Relaxed surfaces of NiAl (Pm-3m)

Miller indices refer to the conventional cell with roughly a = 2.9 Å. A slab's termination, or an adsorbate's site, needn't be the most stable one. Unless it was free, the lattice is the bulk crystal's, which may come from another functional.

A (110) slab (4 Al and 4 Ni atoms), relaxed in r2SCAN:
8
Lattice="2.8633 0 0 0 4.0494 0 0 0 20.0541" pbc="T T F"
Al 1.432 0 6.92
Ni 0 2.025 7.095
Ni 0 0 9.046
Al 1.432 2.025 9.003
Ni 0 2.025 11.008
Al 1.432 0 11.051
Ni 0 0 12.959
Al 1.432 2.025 13.134

A (110) slab with CO added as an adsorbate (8 Al, 1 C, 8 Ni and 1 O atoms), relaxed in r2SCAN with the first 8 atoms held:
18
Lattice="2.8633 4.0494 0 -2.8633 4.0494 0 0 0 20.0541" pbc="T T F"
Al -1.432 4.049 5.67
Al 1.432 4.049 5.67
Ni 0 2.025 5.845
Ni 0 6.074 5.845
Ni 0 0 7.796
Al -1.432 2.025 7.753
Al 1.432 2.025 7.753
Ni 0 4.049 7.796
Ni 0 2.02 9.77
Al -1.452 4.049 9.801
Al 1.451 4.049 9.801
Ni 0 6.078 9.771
Ni -0.001 4.049 11.669
Al 1.43 2.024 11.807
Al 1.431 6.074 11.807
Ni 2.861 4.048 11.995
C 2.855 4.048 13.739
O 2.852 4.049 14.885

A (110) slab with CO added as an adsorbate (8 Al, 1 C, 8 Ni and 1 O atoms), relaxed in r2SCAN with the first 8 atoms held:
18
Lattice="2.8633 4.0494 0 -2.8633 4.0494 0 0 0 20.0541" pbc="T T F"
Al -1.432 4.049 5.67
Al 1.432 4.049 5.67
Ni 0 2.025 5.845
Ni 0 6.074 5.845
Ni 0 0 7.796
Al -1.432 2.025 7.753
Al 1.432 2.025 7.753
Ni 0 4.049 7.796
Ni 0 2.024 9.809
Al -1.432 4.049 9.76
Al 1.432 4.048 9.804
Ni 0 6.073 9.809
Al 1.432 2.174 11.834
Ni -2.694 4.047 11.84
Ni -0.169 4.047 11.84
Al 1.432 5.921 11.835
C -1.432 4.049 13.267
O -1.432 4.05 14.438
